Relaxed structures from a DFT study of W (Im-3m); in uniaxial strain normal to (111)

They can include metastable forms, forms that only their symmetry keeps from distorting, and reference structures, such as a clean host or a free molecule. Many lattices were held, and may come from another functional.

The crystal (W), relaxed in r2SCAN with its uniaxial tensile strain held at 1.2% and no other strain:
{"group": "R-3m", "cell": {"a": 4.479, "c": 2.776}, "sites": [["W", "3a", 0, 0, 0]]}

The crystal (W), relaxed in r2SCAN with its uniaxial tensile strain held at 3% and no other strain:
{"group": "R-3m", "cell": {"a": 4.479, "c": 2.825}, "sites": [["W", "3a", 0, 0, 0]]}

The crystal (W), relaxed in r2SCAN with its uniaxial tensile strain held at 6% and no other strain:
{"group": "R-3m", "cell": {"a": 4.479, "c": 2.907}, "sites": [["W", "3a", 0, 0, 0]]}

The crystal (W), relaxed in r2SCAN with its uniaxial tensile strain held at 9% and no other strain:
{"group": "R-3m", "cell": {"a": 4.479, "c": 2.989}, "sites": [["W", "3a", 0, 0, 0]]}

The crystal (W), relaxed in r2SCAN with its uniaxial tensile strain held at 12% and no other strain:
{"group": "R-3m", "cell": {"a": 4.479, "c": 3.072}, "sites": [["W", "3a", 0, 0, 0]]}

The crystal (W), relaxed in r2SCAN with its uniaxial tensile strain held at 15% and no other strain:
{"group": "R-3m", "cell": {"a": 4.479, "c": 3.154}, "sites": [["W", "3a", 0, 0, 0]]}

The crystal (W), relaxed in r2SCAN with its uniaxial tensile strain held at 18% and no other strain:
{"group": "R-3m", "cell": {"a": 4.479, "c": 3.236}, "sites": [["W", "3a", 0, 0, 0]]}

The crystal (W), relaxed in r2SCAN with its uniaxial tensile strain held at 21% and no other strain:
{"group": "R-3m", "cell": {"a": 4.479, "c": 3.319}, "sites": [["W", "3a", 0, 0, 0]]}

The crystal (W), relaxed in r2SCAN with its uniaxial tensile strain held at 24% and no other strain:
{"group": "R-3m", "cell": {"a": 4.479, "c": 3.401}, "sites": [["W", "3a", 0, 0, 0]]}

The crystal (W), relaxed in r2SCAN with its uniaxial tensile strain held at 27% and no other strain:
{"group": "R-3m", "cell": {"a": 4.479, "c": 3.483}, "sites": [["W", "3a", 0, 0, 0]]}

The crystal (W), relaxed in r2SCAN with its uniaxial tensile strain held at 30% and no other strain:
{"group": "R-3m", "cell": {"a": 4.479, "c": 3.565}, "sites": [["W", "3a", 0, 0, 0]]}

The crystal (W), relaxed in r2SCAN with its uniaxial tensile strain held at 33% and no other strain:
{"group": "R-3m", "cell": {"a": 4.479, "c": 3.648}, "sites": [["W", "3a", 0, 0, 0]]}

The crystal (W), relaxed in r2SCAN with its uniaxial tensile strain held at 36% and no other strain:
{"group": "R-3m", "cell": {"a": 4.479, "c": 3.73}, "sites": [["W", "3a", 0, 0, 0]]}

The crystal (W), relaxed in r2SCAN with its uniaxial tensile strain held at 39% and no other strain:
{"group": "R-3m", "cell": {"a": 4.479, "c": 3.812}, "sites": [["W", "3a", 0, 0, 0]]}

The crystal (W), relaxed in PBEsol with its uniaxial tensile strain held at 1.2% and no other strain:
{"group": "R-3m", "cell": {"a": 4.46, "c": 2.764}, "sites": [["W", "3a", 0, 0, 0]]}

The crystal (W), relaxed in PBEsol with its uniaxial tensile strain held at 3% and no other strain:
{"group": "R-3m", "cell": {"a": 4.46, "c": 2.813}, "sites": [["W", "3a", 0, 0, 0]]}

The crystal (W), relaxed in PBEsol with its uniaxial tensile strain held at 6% and no other strain:
{"group": "R-3m", "cell": {"a": 4.46, "c": 2.895}, "sites": [["W", "3a", 0, 0, 0]]}

The crystal (W), relaxed in PBEsol with its uniaxial tensile strain held at 9% and no other strain:
{"group": "R-3m", "cell": {"a": 4.46, "c": 2.977}, "sites": [["W", "3a", 0, 0, 0]]}

The crystal (W), relaxed in PBEsol with its uniaxial tensile strain held at 12% and no other strain:
{"group": "R-3m", "cell": {"a": 4.46, "c": 3.059}, "sites": [["W", "3a", 0, 0, 0]]}

The crystal (W), relaxed in PBEsol with its uniaxial tensile strain held at 15% and no other strain:
{"group": "R-3m", "cell": {"a": 4.46, "c": 3.141}, "sites": [["W", "3a", 0, 0, 0]]}

The crystal (W), relaxed in PBEsol with its uniaxial tensile strain held at 18% and no other strain:
{"group": "R-3m", "cell": {"a": 4.46, "c": 3.223}, "sites": [["W", "3a", 0, 0, 0]]}

The crystal (W), relaxed in PBEsol with its uniaxial tensile strain held at 21% and no other strain:
{"group": "R-3m", "cell": {"a": 4.46, "c": 3.305}, "sites": [["W", "3a", 0, 0, 0]]}

The crystal (W), relaxed in PBEsol with its uniaxial tensile strain held at 24% and no other strain:
{"group": "R-3m", "cell": {"a": 4.46, "c": 3.386}, "sites": [["W", "3a", 0, 0, 0]]}

The crystal (W), relaxed in PBEsol with its uniaxial tensile strain held at 27% and no other strain:
{"group": "R-3m", "cell": {"a": 4.46, "c": 3.468}, "sites": [["W", "3a", 0, 0, 0]]}

The crystal (W), relaxed in PBEsol with its uniaxial tensile strain held at 30% and no other strain:
{"group": "R-3m", "cell": {"a": 4.46, "c": 3.55}, "sites": [["W", "3a", 0, 0, 0]]}

The crystal (W), relaxed in PBEsol with its uniaxial tensile strain held at 33% and no other strain:
{"group": "R-3m", "cell": {"a": 4.46, "c": 3.632}, "sites": [["W", "3a", 0, 0, 0]]}

The crystal (W), relaxed in PBEsol with its uniaxial tensile strain held at 36% and no other strain:
{"group": "R-3m", "cell": {"a": 4.46, "c": 3.714}, "sites": [["W", "3a", 0, 0, 0]]}

The crystal (W), relaxed in PBEsol with its uniaxial tensile strain held at 39% and no other strain:
{"group": "R-3m", "cell": {"a": 4.46, "c": 3.796}, "sites": [["W", "3a", 0, 0, 0]]}

The crystal (W), relaxed in RPBE with its uniaxial tensile strain held at 1.2% and no other strain:
{"group": "R-3m", "cell": {"a": 4.519, "c": 2.801}, "sites": [["W", "3a", 0, 0, 0]]}

The crystal (W), relaxed in RPBE with its uniaxial tensile strain held at 3% and no other strain:
{"group": "R-3m", "cell": {"a": 4.519, "c": 2.851}, "sites": [["W", "3a", 0, 0, 0]]}

The crystal (W), relaxed in RPBE with its uniaxial tensile strain held at 6% and no other strain:
{"group": "R-3m", "cell": {"a": 4.519, "c": 2.934}, "sites": [["W", "3a", 0, 0, 0]]}

The crystal (W), relaxed in RPBE with its uniaxial tensile strain held at 9% and no other strain:
{"group": "R-3m", "cell": {"a": 4.519, "c": 3.017}, "sites": [["W", "3a", 0, 0, 0]]}

The crystal (W), relaxed in RPBE with its uniaxial tensile strain held at 12% and no other strain:
{"group": "R-3m", "cell": {"a": 4.519, "c": 3.1}, "sites": [["W", "3a", 0, 0, 0]]}

The crystal (W), relaxed in RPBE with its uniaxial tensile strain held at 15% and no other strain:
{"group": "R-3m", "cell": {"a": 4.519, "c": 3.183}, "sites": [["W", "3a", 0, 0, 0]]}

The crystal (W), relaxed in RPBE with its uniaxial tensile strain held at 18% and no other strain:
{"group": "R-3m", "cell": {"a": 4.519, "c": 3.266}, "sites": [["W", "3a", 0, 0, 0]]}

The crystal (W), relaxed in RPBE with its uniaxial tensile strain held at 21% and no other strain:
{"group": "R-3m", "cell": {"a": 4.519, "c": 3.349}, "sites": [["W", "3a", 0, 0, 0]]}

The crystal (W), relaxed in RPBE with its uniaxial tensile strain held at 24% and no other strain:
{"group": "R-3m", "cell": {"a": 4.519, "c": 3.432}, "sites": [["W", "3a", 0, 0, 0]]}

The crystal (W), relaxed in RPBE with its uniaxial tensile strain held at 27% and no other strain:
{"group": "R-3m", "cell": {"a": 4.519, "c": 3.515}, "sites": [["W", "3a", 0, 0, 0]]}

The crystal (W), relaxed in RPBE with its uniaxial tensile strain held at 30% and no other strain:
{"group": "R-3m", "cell": {"a": 4.519, "c": 3.598}, "sites": [["W", "3a", 0, 0, 0]]}

The crystal (W), relaxed in RPBE with its uniaxial tensile strain held at 33% and no other strain:
{"group": "R-3m", "cell": {"a": 4.519, "c": 3.681}, "sites": [["W", "3a", 0, 0, 0]]}

The crystal (W), relaxed in RPBE with its uniaxial tensile strain held at 36% and no other strain:
{"group": "R-3m", "cell": {"a": 4.519, "c": 3.764}, "sites": [["W", "3a", 0, 0, 0]]}

The crystal (W), relaxed in RPBE with its uniaxial tensile strain held at 39% and no other strain:
{"group": "R-3m", "cell": {"a": 4.519, "c": 3.847}, "sites": [["W", "3a", 0, 0, 0]]}
